Relaxed point defects in PBrZn2 (Pna21)

Each is one defect in a periodic cell, named by the atoms that it adds and removes. Nearby atoms may have rearranged, and its site needn't be the most stable one. Unless it was free, the lattice is the bulk crystal's, which may come from another functional.

One Br vacancy (Br11P12Zn24, charge +1), relaxed in r2SCAN:
47
Lattice="-7.0498 0 6.6478 0 -8.0299 6.6478 7.0498 8.0299 6.6478" pbc="T T T"
Zn 0.016 0.72 2.113
P -0.713 -1.021 3.322
Zn -0.319 -0.737 5.54
Zn 3.182 4.731 5.588
Zn -0.681 -5.274 6.017
Zn -0.607 2.784 5.998
Zn -4.182 1.311 6.188
Zn 2.894 1.27 6.476
Br 0.642 -3.002 6.637
P 0.669 1.003 6.608
Br -2.883 -1.006 6.664
P 4.243 3.05 6.68
Zn 0.295 0.728 8.835
Zn -3.235 -4.811 8.894
Zn 3.943 3.348 8.917
Zn -2.67 -1.622 9.223
Zn -6.399 -2.696 9.26
Zn 0.717 -2.715 9.343
Zn 0.651 5.294 9.407
Zn 4.155 -1.217 9.484
Zn 4.141 6.742 9.451
Br -0.609 -5.018 9.95
P -4.253 -3.044 9.93
Br -4.133 -7.027 10.028
P 2.865 -3.027 9.999
P -0.649 -0.995 9.969
Br 2.892 1.007 9.966
Br -0.642 3.001 9.964
Br 6.434 3.014 9.974
P 2.814 4.991 9.994
Zn -3.893 -3.299 12.154
Zn -0.375 -0.743 12.22
Zn 3.14 4.685 12.216
Zn 2.877 1.259 12.737
Zn -0.646 2.71 12.752
P -2.789 -4.974 13.234
P -6.384 -7.008 13.281
Br 0.645 -3.013 13.288
Br -2.911 -0.995 13.299
Br 4.15 -1.004 13.317
P 0.693 0.966 13.274
P 4.205 3.008 13.308
Br 0.603 5.031 13.284
Zn -2.945 -4.406 15.395
Zn 0.338 0.7 15.502
P -0.688 -0.99 16.608
Zn -0.361 -0.692 18.833

One Br vacancy (Br11P12Zn24, charge -1), relaxed in r2SCAN:
47
Lattice="-7.0498 0 6.6478 0 -8.0299 6.6478 7.0498 8.0299 6.6478" pbc="T T T"
P -0.51 -0.906 3.2
Zn -0.355 -0.715 5.449
Zn 3.1 4.672 5.528
Zn -0.637 2.811 6.017
Zn -0.588 -5.423 6.408
Zn 2.84 1.247 6.424
Br -2.825 -1.031 6.467
P 0.613 0.989 6.638
P 4.237 3.01 6.583
Br 0.603 -3.051 6.713
Zn 0.065 0.692 8.826
Zn 4.006 3.332 8.837
Zn -3.13 -4.635 8.881
Zn -5.635 0.245 8.957
Zn 4.153 -1.26 9.439
Zn 0.731 5.266 9.442
Zn 4.352 6.756 9.378
Zn 0.416 -2.624 9.515
Zn -3.456 -0.728 9.537
Zn -6.437 -2.859 9.58
Br -4.12 -7.057 9.906
P -1.067 -0.921 9.938
P 2.947 5.032 9.913
Br -0.673 -4.933 10.035
P -4.212 -2.986 9.962
P 2.67 -2.93 9.98
Br 2.958 1.015 9.979
Br 6.397 2.913 9.952
Br -0.578 3.053 9.966
Zn -3.948 -3.45 12.131
Zn -0.438 -0.549 12.07
Zn 3.346 4.721 12.13
Zn -4.181 -6.814 12.568
Zn 2.897 1.249 12.747
Zn -0.605 2.784 12.672
Br 4.143 -1.028 13.246
Br 0.652 4.972 13.229
P -2.851 -5.076 13.27
Br 0.622 -3.002 13.288
P 0.692 0.997 13.261
P 4.247 2.993 13.307
P -6.256 -7.17 13.388
Br -2.95 -0.98 13.382
Zn -3.409 -4.505 15.353
Zn 0.324 0.646 15.478
P -0.679 -1.049 16.609
Zn -0.285 -0.725 18.835

One Br vacancy (Br11P12Zn24, charge -2, atomic moments summing to 0.5 μB), relaxed in r2SCAN:
47
Lattice="-7.0498 0 6.6478 0 -8.0299 6.6478 7.0498 8.0299 6.6478" pbc="T T T"
P -0.387 -0.754 3.158
Zn -0.341 -0.668 5.426
Zn 3.06 4.667 5.46
Zn -0.802 2.777 6.131
Zn -0.587 -5.408 6.402
Br -2.789 -1.011 6.448
Zn 2.825 1.327 6.403
P 4.256 3.06 6.564
Br 0.555 -3.034 6.661
P 0.604 1.028 6.651
Zn 0.088 0.719 8.845
Zn 4.032 3.334 8.831
Zn -3.138 -4.623 8.892
Zn -5.519 0.552 8.946
Zn -4.172 2.714 8.929
Zn 4.188 -1.497 9.363
Zn -3.43 -0.8 9.444
Zn 0.84 5.296 9.379
Zn 4.486 6.816 9.366
Zn -6.4 -2.757 9.582
Zn 0.465 -2.575 9.635
Br -4.12 -7.042 9.869
P 2.668 -3.114 9.887
P -1.057 -0.898 9.937
Br 6.437 2.961 9.911
P 3.06 5.098 9.901
P -4.2 -2.993 10.032
Br 3.054 1.002 9.987
Br -0.353 3.043 10.014
Br -0.797 -4.878 10.133
Zn -0.495 -0.504 12.081
Zn 3.379 4.751 12.132
Zn -3.969 -3.535 12.197
Zn -4.181 -6.719 12.518
Zn -0.581 2.805 12.636
Zn 2.909 1.258 12.687
Br 4.153 -1.025 13.206
Br 0.697 4.99 13.233
P -6.26 -7.174 13.319
Br 0.613 -3.009 13.32
P 0.703 1.009 13.255
P 4.241 3.006 13.313
Br -2.951 -0.918 13.361
P -2.958 -5.058 13.508
Zn 0.314 0.638 15.465
P -0.667 -1.098 16.565
Zn -0.283 -0.741 18.786

One P vacancy (Br12P11Zn24, charge +3), relaxed in r2SCAN:
47
Lattice="-7.0498 0 6.6478 0 -8.0299 6.6478 7.0498 8.0299 6.6478" pbc="T T T"
Zn 0.448 0.914 3.215
P -0.671 -1.018 3.31
Zn 3.082 4.602 5.514
Zn -0.337 -0.817 5.578
Zn -0.97 -4.549 5.668
Zn -3.381 1.145 5.728
Zn 2.851 1.232 6.221
Zn -0.605 2.843 6.263
Br 0.663 -3.039 6.637
Br -2.943 -1.069 6.63
P 0.638 0.968 6.611
P 4.202 2.99 6.639
Zn -3.096 -4.691 8.836
Zn 3.755 3.3 8.827
Zn 0.349 0.768 8.874
Zn -3.19 3.291 8.915
Zn 4.185 -1.277 9.324
Zn -6.3 -2.671 9.365
Zn -2.813 -1.288 9.426
Zn 0.637 5.288 9.356
Zn 4.186 6.704 9.448
Zn 0.699 -2.617 9.495
P -4.153 -3.023 9.923
Br -4.157 1.027 9.92
Br -4.06 -7.045 10.009
Br -0.612 -4.927 9.962
P 2.859 -3.004 9.955
P -0.676 -0.907 9.995
Br 2.913 0.997 9.957
Br -0.636 3.018 9.994
Br 6.535 3.065 9.963
P 2.802 4.994 9.973
Zn -3.766 -3.293 12.122
Zn -0.879 6.61 12.124
Zn -0.401 -0.679 12.239
Zn 3.047 4.575 12.175
Zn 2.811 1.23 12.534
Zn -0.707 2.61 12.678
P -2.835 -4.956 13.333
Br 0.649 -2.998 13.305
Br -2.922 -1.028 13.296
P 0.707 0.972 13.336
P 4.163 2.907 13.274
Br 0.571 5.063 13.346
Br 4.098 -1.048 13.363
Zn 0.379 0.723 15.56
P -0.691 -0.976 16.594

One P vacancy (Br12P11Zn24, charge -3), relaxed in r2SCAN:
47
Lattice="-7.0498 0 6.6478 0 -8.0299 6.6478 7.0498 8.0299 6.6478" pbc="T T T"
Zn 0.531 0.743 1.91
P -0.621 -0.87 3.188
Zn -0.314 -0.778 5.465
Zn 3.085 4.821 5.599
Zn -1.047 2.474 6.01
Zn 2.797 1.373 6.084
Zn -0.484 -5.954 6.636
P 0.609 0.997 6.604
Br 0.62 -3.055 6.653
Br -2.636 -1.203 6.69
P 4.146 3.104 6.655
Zn -4.9 0.915 6.802
Zn -3.318 -4.731 8.767
Zn 0.366 0.702 8.852
Zn -3.27 3.253 8.861
Zn 3.993 3.423 8.892
Zn -6.403 -2.669 9.249
Zn 0.738 -2.747 9.333
Zn -2.771 -1.401 9.371
Zn 0.736 5.424 9.44
Zn 4.223 6.829 9.386
Zn 4.289 -1.24 9.47
Br -4.16 -6.996 9.772
Br 6.412 3.079 9.797
Br 2.906 1.01 9.895
Br -0.526 3.092 9.923
P -4.25 -3.026 9.96
P 2.907 -2.998 9.975
P -0.608 -1.031 9.958
P 2.908 5.067 10.014
Br -0.719 -4.851 10.198
Br -3.673 1.019 10.252
Zn -4.085 -3.615 12.156
Zn -0.438 -0.772 12.218
Zn 3.268 4.675 12.23
Zn -0.718 2.866 12.697
Zn 2.797 1.335 12.851
P 0.57 1.043 13.15
P -3.229 -5.356 13.32
Br 3.928 -1.012 13.321
P 4.314 2.947 13.261
Br 0.641 4.972 13.28
Br 0.532 -3.002 13.359
Br -2.879 -1.032 13.354
Zn 0.276 0.716 15.363
P -0.593 -0.878 16.72
Zn 0.481 0.223 18.512

One P vacancy (Br12P11Zn24, charge +1), relaxed in r2SCAN:
47
Lattice="-7.0498 0 6.6478 0 -8.0299 6.6478 7.0498 8.0299 6.6478" pbc="T T T"
P -0.648 -0.934 2.95
Zn -0.192 -0.277 5.04
Zn 3.04 4.601 5.531
Zn -3.346 1.129 5.75
Zn 3.006 1.223 5.998
Zn -0.689 -5.396 6.139
Zn -0.52 2.88 6.407
Br 0.669 -3.325 6.637
Br -2.867 -1.073 6.605
P 0.789 1.021 6.563
P 4.193 3.034 6.695
Zn -0.268 -7.208 8.127
Zn 0.452 0.441 8.731
Zn -3.115 -4.646 8.881
Zn 3.602 3.249 8.86
Zn -3.072 3.184 9.003
Zn 0.683 -2.885 9.281
Zn -6.325 -2.744 9.266
Zn 4.17 6.678 9.368
Zn -2.83 -1.284 9.51
Br -0.608 -5.174 9.737
Zn 4.156 -1.276 9.697
P 2.85 -3.1 9.944
P -0.615 -1.124 9.934
P -4.197 -3.019 10.012
Br -3.992 0.972 9.989
Br 2.813 0.983 9.998
Br -0.602 3.067 10.049
P 2.786 5.013 10.019
Zn 0.566 5.405 9.969
Br -4.093 -7.073 10.079
Br 6.521 3.009 10.143
Zn -3.841 -3.323 12.235
Zn -0.369 -0.774 12.175
Zn 3.157 4.661 12.219
Zn 6.394 0.053 12.427
Zn -0.674 2.795 12.78
Zn 2.732 1.258 12.894
Br 0.666 -2.963 13.339
Br -2.867 -1.048 13.312
Br 4.003 -0.996 13.341
P 0.548 0.958 13.332
P 4.157 2.956 13.316
Br 0.659 4.966 13.322
P -2.769 -4.983 13.373
Zn 0.109 0.742 15.531
P -0.745 -0.797 16.947

One P vacancy (Br12P11Zn24, charge -1), relaxed in r2SCAN:
47
Lattice="-7.0498 0 6.6478 0 -8.0299 6.6478 7.0498 8.0299 6.6478" pbc="T T T"
Zn 0.312 0.905 1.954
P -0.608 -0.894 3.101
Zn -0.362 -0.643 5.362
Zn 3.096 4.741 5.595
Zn 2.792 1.3 6.057
Zn -0.976 2.573 6.088
Zn -4.702 0.982 6.253
P 0.602 0.997 6.612
P 4.176 3.013 6.605
Br 0.593 -3.053 6.687
Br -2.725 -1.149 6.664
Zn -0.442 -5.455 7.114
Zn -3.299 -4.737 8.778
Zn 0.308 0.737 8.853
Zn -3.342 3.259 8.866
Zn 4 3.328 8.856
Zn -6.414 -2.745 9.253
Zn 4.226 6.775 9.294
Zn -2.817 -1.383 9.423
Zn 0.757 5.393 9.384
Zn 0.711 -2.635 9.486
Zn 4.301 -1.233 9.612
Br -4.093 -7.012 9.808
Br 2.935 0.997 9.934
Br -0.623 3.071 9.914
Br 6.435 3.061 9.87
P -4.261 -3.045 9.953
P 2.889 -2.984 9.994
P -0.683 -0.932 10.009
Br -4.171 0.967 9.971
P 2.936 5.008 9.976
Br -0.759 -4.774 10.252
Zn 0.647 7.595 12.027
Zn -4.058 -3.518 12.171
Zn 3.44 4.667 12.172
Zn -0.453 -0.705 12.27
Zn -0.696 2.791 12.623
Zn 2.881 1.229 12.79
P 0.65 1.054 13.207
Br 0.702 5.001 13.242
P -3.202 -5.297 13.311
Br 3.974 -1.069 13.294
Br -2.908 -1.037 13.324
P 4.362 2.891 13.265
Br 0.496 -3.022 13.373
Zn 0.34 0.78 15.433
P -0.537 -0.877 16.729

One P vacancy (Br12P11Zn24, charge +2, atomic moments summing to 0.4 μB), relaxed in r2SCAN:
47
Lattice="-7.0498 0 6.6478 0 -8.0299 6.6478 7.0498 8.0299 6.6478" pbc="T T T"
Zn 0.479 0.89 3.017
P -0.671 -1.01 3.277
Zn 3.126 4.639 5.539
Zn -0.439 -0.738 5.551
Zn -0.874 -4.67 5.718
Zn -4.366 1.105 6.089
Zn 2.831 1.243 6.173
Zn -0.76 2.709 6.219
Br 0.671 -3.024 6.62
Br -2.896 -1.077 6.642
P 0.631 0.959 6.629
P 4.202 2.981 6.642
Zn -3.139 -4.745 8.847
Zn 3.807 3.318 8.84
Zn -3.197 3.355 8.849
Zn 0.35 0.75 8.885
Zn -2.774 -1.345 9.331
Zn -6.289 -2.675 9.373
Zn 4.261 -1.25 9.374
Zn 0.675 5.304 9.389
Zn 4.175 6.773 9.406
Zn 0.732 -2.622 9.491
Br -0.582 -4.952 9.943
P -4.138 -3.031 9.936
Br -4.144 1.026 9.943
Br 2.942 1.011 9.942
Br -4.093 -7.018 9.966
P 2.901 -2.967 9.976
P -0.666 -0.93 10.01
Br -0.623 3.036 9.984
Br 6.545 3.059 9.965
P 2.853 5.019 9.981
Zn -3.802 -3.354 12.148
Zn 3.159 4.655 12.202
Zn -0.575 6.894 12.189
Zn -0.394 -0.734 12.266
Zn 2.848 1.227 12.534
Zn -0.708 2.609 12.658
P -2.989 -5.131 13.291
Br 0.589 -3.06 13.322
Br -2.903 -1.039 13.31
Br 4.212 -1.019 13.309
P 0.724 0.969 13.284
P 4.194 2.908 13.274
Br 0.615 5.062 13.342
Zn 0.541 0.718 15.53
P -0.609 -0.914 16.602

One P vacancy (Br12P11Zn24, charge -2, atomic moments summing to 0.5 μB), relaxed in r2SCAN:
47
Lattice="-7.0498 0 6.6478 0 -8.0299 6.6478 7.0498 8.0299 6.6478" pbc="T T T"
Zn 0.446 0.95 2.112
P -0.567 -0.875 3.19
Zn -0.332 -0.796 5.476
Zn 3.079 4.809 5.616
Zn -1.128 2.343 6.041
Zn 2.775 1.335 6.052
P 0.59 0.965 6.63
P 4.162 3.053 6.596
Zn -0.391 -5.775 6.685
Br 0.6 -3.042 6.666
Br -2.751 -1.196 6.691
Zn -3.247 -4.808 8.834
Zn 3.98 3.383 8.83
Zn 0.339 0.697 8.874
Zn -3.253 3.268 8.906
Zn -6.383 -2.695 9.189
Zn -2.791 -1.438 9.346
Zn 0.758 -2.666 9.361
Zn 4.273 6.794 9.4
Zn 4.274 -1.204 9.476
Zn 0.799 5.431 9.49
Br -4.144 -7.061 9.813
Br 6.412 3.083 9.752
P -4.244 -3.079 9.941
Br 2.909 1.006 9.898
Br -0.587 3.096 9.893
P 2.912 -2.978 9.994
P -0.658 -1.016 9.981
P 2.971 5.017 10.042
Br -3.918 0.961 10.158
Br -0.752 -4.91 10.251
Zn -4.068 -3.582 12.152
Zn -0.404 -0.799 12.241
Zn 3.442 4.607 12.24
Zn -0.682 2.861 12.657
Zn 2.87 1.218 12.831
P 0.625 1.046 13.099
Br 0.739 4.943 13.248
Br 4.004 -1.053 13.33
Br -2.892 -1.035 13.347
P 4.394 2.824 13.318
Zn -5.169 -6.761 13.4
P -3.284 -5.336 13.36
Br 0.577 -2.974 13.382
Zn 0.289 0.715 15.294
P -0.577 -0.863 16.676
Zn 0.43 0.394 18.341

One Zn vacancy (Br12P12Zn23, charge -2), relaxed in r2SCAN:
47
Lattice="-7.0498 0 6.6478 0 -8.0299 6.6478 7.0498 8.0299 6.6478" pbc="T T T"
Zn 0.405 0.713 2.205
P -0.65 -0.966 3.341
Zn -0.194 -0.42 5.5
Zn 3.237 4.436 5.485
Zn -0.673 -5.208 6.058
Zn -4.243 1.243 6.101
Zn -0.718 2.489 6.365
P 0.996 1.099 6.634
P 4.058 2.711 6.624
Br 0.643 -3.018 6.685
Br -2.981 -1.01 6.658
Zn 0.218 0.573 8.66
Zn 3.815 3.455 8.695
Zn -3.089 -4.685 8.883
Zn -3.221 3.263 8.881
Zn 0.644 5.277 9.312
Zn 0.651 -2.742 9.423
Zn 4.2 -1.28 9.391
Zn -2.897 -1.212 9.417
Zn 4.21 6.768 9.415
Zn -6.351 -2.733 9.484
Br -0.633 -5.018 9.913
Br -4.177 0.995 9.87
Br -4.105 -7.012 9.977
P -4.159 -3.014 9.999
P 2.844 -3.023 9.975
P -0.7 -0.992 9.998
Br -0.672 3.046 9.954
Br 6.511 3.041 9.993
P 2.828 5.043 9.967
Br 3.016 0.975 10.093
Zn -3.751 -3.229 12.231
Zn 3.119 4.741 12.204
Zn -0.424 -0.688 12.265
Zn 2.871 1.284 12.656
Zn -0.794 2.723 12.9
P -6.437 -7.007 13.256
P -2.891 -5.048 13.29
Br 0.581 -2.956 13.332
P 0.69 1.032 13.287
P 4.185 3.05 13.285
Br 0.634 5.085 13.342
Br -2.833 -1.098 13.358
Br 4.182 -0.979 13.35
Zn 0.352 0.684 15.503
P -0.665 -1.006 16.625
Zn -0.422 -0.706 18.863

One Zn vacancy (Br12P12Zn23, charge -1, atomic moments summing to 0.5 μB), relaxed in r2SCAN:
47
Lattice="-7.0498 0 6.6478 0 -8.0299 6.6478 7.0498 8.0299 6.6478" pbc="T T T"
Zn 0.421 0.766 2.164
P -0.558 -0.91 3.375
Zn 0.236 -0.341 5.423
Zn 2.964 4.503 5.507
Zn -0.731 -5.228 6.011
Zn -4.216 1.248 6.05
Zn -0.557 2.654 6.296
Br 0.658 -2.98 6.63
Br -3.058 -1.024 6.662
P 1.194 1.27 6.704
P 3.771 2.735 6.668
Zn 0.503 0.689 8.802
Zn -3.087 -4.688 8.886
Zn -3.219 3.216 8.85
Zn 3.712 3.25 8.872
Zn 0.66 -2.728 9.293
Zn 4.254 -1.413 9.342
Zn -2.864 -1.228 9.328
Zn -6.308 -2.696 9.398
Zn 0.704 5.344 9.488
Zn 4.272 6.793 9.527
Br -0.623 -4.999 9.942
P 2.824 -3.073 9.934
P -0.654 -0.95 9.879
Br -4.144 0.99 9.866
Br 6.418 3.057 9.933
Br -4.117 -7.034 9.962
P -4.133 -3.01 10.007
Br -0.648 3.041 10.034
P 2.89 5.033 10.008
Br 2.965 0.954 10.104
Zn -3.709 -3.298 12.229
Zn -0.421 -0.735 12.157
Zn 3.107 4.775 12.265
Zn 2.764 1.31 12.733
Zn -1.082 2.468 12.705
P -6.424 -6.961 13.221
P -2.785 -5.106 13.277
Br 0.584 -2.943 13.316
Br -2.803 -1.127 13.35
P 0.566 1.002 13.283
P 4.145 3.032 13.292
Br 4.119 -1.011 13.386
Br 0.487 5.03 13.375
Zn 0.271 0.704 15.518
P -0.683 -0.985 16.691
Zn -0.459 -0.719 18.955

One interstitial Br atom (Br13P12Zn24, charge +1), loosely relaxed in r2SCAN:
49
Lattice="-7.0498 0 6.6478 0 -8.0299 6.6478 7.0498 8.0299 6.6478" pbc="T T T"
Zn 0.04 0.738 2.171
P -0.79 -1.002 3.313
Br 1.789 0.901 5.33
Zn 3.129 4.558 5.533
Zn -0.847 -0.827 5.576
Zn -0.915 2.911 5.884
Zn -0.702 -5.296 5.983
Zn -4.262 1.335 6.4
Br 0.55 -2.913 6.598
Br -3.142 -1.087 6.597
P -0.011 0.982 6.706
P 4.524 3.214 6.704
Zn 3.76 1.115 6.834
Zn -3.265 -4.745 8.795
Zn -3.031 3.377 8.817
Zn 0.427 0.678 8.948
Zn 4.277 3.663 8.891
Zn 0.784 -2.788 9.284
Zn -6.386 -2.594 9.303
Zn -2.744 -1.331 9.338
Zn 0.681 5.266 9.314
Br -3.617 1.011 9.44
Zn 4.076 6.866 9.38
Zn 4.255 -1.348 9.525
Br 2.918 0.948 9.473
P -4.233 -2.965 9.831
Br -4.172 -6.969 9.897
Br -0.644 -5.004 9.947
P -0.569 -1.108 9.921
P 2.844 5.044 9.917
P 2.901 -3.09 9.978
Br -0.488 3.002 9.951
Br 6.54 3.009 9.997
Zn -4.146 -3.297 12.045
Zn -0.19 -0.795 12.118
Zn 3.08 4.69 12.127
Zn -0.44 2.783 12.595
Zn 2.957 1.211 12.889
P -3.018 -4.824 13.211
Br 0.692 -3.15 13.246
Br 4.167 -1.013 13.233
P 0.749 0.948 13.214
P 4.199 3.058 13.219
Br 0.679 5.074 13.243
P -6.463 -7.022 13.303
Br -2.598 -1.19 13.357
Zn 0.43 0.684 15.455
P -0.604 -0.995 16.576
Zn -0.293 -0.73 18.801

One interstitial Br atom (Br13P12Zn24, charge -1), loosely relaxed in r2SCAN:
49
Lattice="-7.0498 0 6.6478 0 -8.0299 6.6478 7.0498 8.0299 6.6478" pbc="T T T"
Zn 0.238 0.867 2.217
P -0.688 -0.884 3.307
Br 1.851 1.839 3.832
Zn 3.369 4.628 5.418
Zn -0.406 -0.635 5.546
Zn -0.708 -5.295 6.024
Zn 2.733 1.36 6.258
Zn -0.722 2.67 6.312
Br 0.627 -3.043 6.596
Br -2.91 -1.011 6.567
P 4.287 2.971 6.637
P 0.591 0.914 6.875
Zn -3.268 -4.582 8.732
Zn -3.295 3.257 8.731
Zn 4.076 3.349 8.875
Zn 0.116 0.585 9.05
Zn -6.424 -2.555 9.205
Zn 0.868 -3.02 9.336
Zn 4.323 -1.203 9.254
Zn 0.812 5.341 9.329
Zn 4.244 6.876 9.279
Zn -2.609 -1.423 9.398
Br -2.353 1.139 9.555
Br -1.008 -4.923 9.77
P -4.279 -2.866 9.835
P 2.996 5.107 9.831
Br -4.15 -6.959 9.92
P 3.064 -2.974 9.875
Br 3.226 1.027 9.947
Br 6.538 3.06 9.923
P -0.433 -1.372 10.06
Br 0.215 3.017 10.26
Zn -3.924 -3.251 12.031
Zn 3.261 4.786 12.043
Zn -0.283 -0.895 12.261
Zn 2.831 1.289 12.562
Zn -0.635 2.55 12.622
Zn -4.238 -6.748 12.701
P -2.933 -4.947 13.139
Br -2.911 -0.975 13.219
Br 4.184 -0.997 13.223
P 4.14 3.041 13.173
P -6.418 -7.041 13.266
Br 0.659 -3.157 13.343
P 0.725 0.858 13.294
Br 0.594 5.046 13.3
Zn 0.485 0.683 15.544
P -0.576 -1.016 16.595
Zn -0.38 -0.749 18.848

One interstitial P atom (Br12P13Zn24, charge +1), loosely relaxed in r2SCAN:
49
Lattice="-7.0498 0 6.6478 0 -8.0299 6.6478 7.0498 8.0299 6.6478" pbc="T T T"
Zn 0.103 0.802 2.159
P -0.702 -0.97 3.285
Zn 3.115 4.921 5.321
Zn -0.455 -0.603 5.507
Zn -0.698 -5.224 5.96
Zn 2.779 1.266 6.09
Zn -0.761 2.846 6.232
P 4.214 3.084 6.269
Br 0.553 -2.957 6.549
Br -2.933 -0.905 6.65
P 0.594 1.068 6.63
Zn -4.225 1.312 6.638
Zn 3.994 3.315 8.67
Zn -3.206 -4.746 8.792
Zn 0.375 0.657 8.842
Zn 0.554 -2.779 9.185
Zn -2.846 -1.342 9.327
Zn 4.265 -1.041 9.264
Zn 0.672 5.301 9.271
Zn -6.385 -2.693 9.368
Zn 4.178 6.855 9.353
P 2.783 -2.748 9.699
P 2.895 5.043 9.692
Br 3.141 1.139 9.786
Br 6.409 3.051 9.811
Br -4.085 -6.978 9.937
Br -0.667 -4.982 9.946
P -4.212 -3.058 9.923
P -0.68 -1.018 9.928
Br -4.246 0.792 9.989
Br 0.165 2.845 10.221
Zn -2.577 2.63 10.533
Zn 3.129 4.603 11.901
Zn -0.327 -0.691 12.142
Zn -3.926 -3.247 12.154
Zn 2.861 1.303 12.719
Zn -0.523 2.787 12.826
Br 4.125 -0.988 13.147
Br 0.626 -2.997 13.19
Br -2.903 -0.898 13.221
P 4.18 3.083 13.19
P -6.457 -6.971 13.263
P 0.705 0.948 13.32
Br 0.647 5.06 13.272
P -2.956 -4.824 13.497
P -2.614 -3.917 15.455
Zn 0.544 0.645 15.566
P -0.615 -0.999 16.602
Zn -0.323 -0.71 18.822

One interstitial P atom (Br12P13Zn24, charge +3), loosely relaxed in r2SCAN:
49
Lattice="-7.0498 0 6.6478 0 -8.0299 6.6478 7.0498 8.0299 6.6478" pbc="T T T"
Zn 0.211 0.72 2.172
P -0.68 -1.042 3.257
Zn 3.666 4.922 5.337
Zn -0.415 -0.607 5.453
Zn -0.717 -5.319 5.917
Zn -0.633 2.898 6.039
Zn -4.183 1.163 6.079
Zn 2.666 1.58 6.053
P 4.257 3.098 6.527
Br 0.582 -2.99 6.623
P 0.573 1.054 6.622
Br -2.861 -0.882 6.699
Zn 3.947 3.539 8.737
Zn 0.382 0.631 8.834
Zn -3.109 -4.793 8.889
Zn 0.714 -2.863 9.2
Zn -3.034 2.7 9.168
Zn 0.649 5.343 9.244
Zn -6.359 -2.756 9.314
Zn -2.714 -1.472 9.511
Zn 4.151 6.749 9.595
P 3.032 -3.097 9.653
Br 6.382 3.003 9.918
Br -0.551 -5.014 10
P -4.201 -3.116 9.955
P -0.526 -1.107 9.952
Zn 4.144 -0.916 9.957
Br 2.82 1.084 9.976
Br -0.604 2.877 9.979
P 2.769 5.009 9.964
Br -4.016 -6.984 10.124
Br -4.151 0.817 10.063
Zn -0.117 -0.753 12.141
Zn -4.215 -3.345 12.189
Zn 3.075 4.679 12.189
Zn -0.624 2.647 12.719
Zn 2.856 1.373 12.809
Br 4.168 -0.961 13.148
Br 0.689 -2.996 13.237
P -6.357 -6.929 13.299
Br -3.056 -1.059 13.325
P 4.234 3.085 13.296
Br 0.64 5.018 13.303
P -2.831 -4.847 13.44
P 0.712 0.954 13.35
P -2.478 -3.044 14.702
Zn 0.245 0.74 15.551
P -0.649 -1.002 16.695
Zn -0.197 -0.715 18.912

One interstitial P atom (Br12P13Zn24, charge -1), loosely relaxed in r2SCAN:
49
Lattice="-7.0498 0 6.6478 0 -8.0299 6.6478 7.0498 8.0299 6.6478" pbc="T T T"
Zn 0.287 0.631 2.084
P -0.706 -1.047 3.206
Zn -0.357 -0.629 5.403
Zn 3.213 4.928 5.458
Zn 2.902 1.456 5.935
Zn -0.814 -5.243 6.108
Zn -4.194 1.277 6.082
Br 0.186 -3.01 6.466
Br -2.996 -0.956 6.612
P 0.815 0.904 6.614
Zn -0.634 2.602 6.584
P 4.212 3.207 6.562
P -2.934 -4.865 6.796
P 2.782 -2.012 8.316
Zn 1.03 -0.474 8.403
Zn 3.954 3.322 8.827
Zn -3.272 -4.676 9.05
Zn -3.179 2.989 8.955
Zn 0.704 5.188 9.3
Zn 4.155 6.7 9.363
Zn -6.338 -2.801 9.662
Zn -2.877 -1.421 9.661
P -0.625 -1.189 9.799
Br -4.157 -7.084 9.937
P 2.519 -3.453 9.936
Zn 0.253 -3.266 9.936
Br -4.202 0.834 9.89
Br 6.442 2.966 9.892
Br -0.698 3.061 9.985
P 2.862 4.955 9.96
Br -0.914 -5.392 10.093
Br 3.188 1.168 10.092
P -4.216 -3.098 10.4
Zn -0.197 -0.411 11.857
Zn 3.151 4.824 12.219
Zn -0.659 2.87 12.645
Zn 2.886 1.465 12.656
Zn -3.91 -3.093 12.804
Br -2.525 -0.489 12.833
P -6.415 -6.931 13.208
Br 4.134 -0.924 13.198
P 0.729 1.132 13.189
Br 0.612 -3.061 13.332
Br 0.647 5.128 13.299
P -2.828 -5.067 13.36
Zn 0.477 0.704 15.411
Zn -2.506 -0.972 15.785
P -0.451 -0.991 16.59
Zn -0.299 -0.692 18.833

One interstitial P atom (Br12P13Zn24, charge -3), loosely relaxed in r2SCAN:
49
Lattice="-7.0498 0 6.6478 0 -8.0299 6.6478 7.0498 8.0299 6.6478" pbc="T T T"
Zn 0.044 0.824 2.157
P -0.745 -0.973 3.31
Zn -0.399 -0.685 5.543
Zn 2.992 4.255 5.766
Zn -0.892 -5.264 5.956
Zn -0.93 2.685 6.069
Br 0.25 -3.077 6.433
P 0.387 -7.027 6.564
P 0.548 1.084 6.61
Br -3.014 -0.933 6.742
Zn 2.875 0.897 6.735
P 4.131 2.833 7.048
P 3.224 -1.29 7.343
Zn 1.69 -2.165 8.802
Zn 0.123 0.594 8.772
Zn -3.49 3.165 8.844
Zn -3.171 -4.734 9.034
Zn 4.046 3.184 9.272
Zn 4.182 6.62 9.339
Zn -6.203 -2.477 9.399
Zn 0.756 5.071 9.501
Zn -2.443 -1.573 9.61
Br -4.744 1.147 9.645
P -0.171 -1.399 9.793
Br -4.179 -7.102 10.013
Br 6.548 2.947 9.982
Br -0.863 -5.077 10.054
P -4.128 -2.993 10.141
Br -0.409 2.866 10.122
P 2.914 4.942 10.14
P 3.124 -3.22 10.275
Br 3.165 0.978 10.295
Br -2.366 0.272 11.457
Zn 0.018 -0.758 11.951
Zn 3.072 4.87 12.408
Zn -3.892 -2.97 12.455
Zn 2.818 1.375 12.734
Zn -4.454 -6.726 12.787
Zn -0.934 2.283 12.768
P -3.082 -4.993 13.271
Br 0.578 -3.139 13.422
Br 4.107 -1.077 13.404
P 0.724 0.853 13.365
P 4.071 3.1 13.428
Br 0.611 5.076 13.452
Zn 0.458 0.486 15.582
Zn -2.556 -1.673 15.838
P -0.542 -1.186 16.689
Zn -0.51 -0.831 18.913
